Relaxed crystal structures

YOF (P4/nmm), relaxed in r2SCAN+rVV10:
{"group": "P4/nmm", "origin": 2, "cell": {"a": 3.822, "c": 5.43}, "sites": [["Y", "2c", 0.25, 0.25, 0.2121], ["O", "2a", 0.75, 0.25, 0], ["F", "2b", 0.75, 0.25, 0.5]]}

Y4TiSi2O9F6 (Cmcm), relaxed in r2SCAN+rVV10:
{"group": "Cmcm", "cell": {"a": 14.851, "b": 10.548, "c": 7.031}, "sites": [["Y", "8g", 0.1299, 0.2074, 0.25], ["Y", "8g", 0.1461, 0.5645, 0.25], ["Ti", "4a", 0, 0, 0], ["Si", "8g", 0.1571, 0.8796, 0.25], ["O", "4c", 0, 0.0638, 0.25], ["O", "8g", 0.2085, 0.015, 0.25], ["O", "8g", 0.2193, 0.753, 0.25], ["O", "16h", 0.0941, 0.1274, 0.5571], ["F", "4c", 0, 0.3062, 0.25], ["F", "4c", 0, 0.5921, 0.25], ["F", "16h", 0.1419, 0.3873, 0.0617]]}
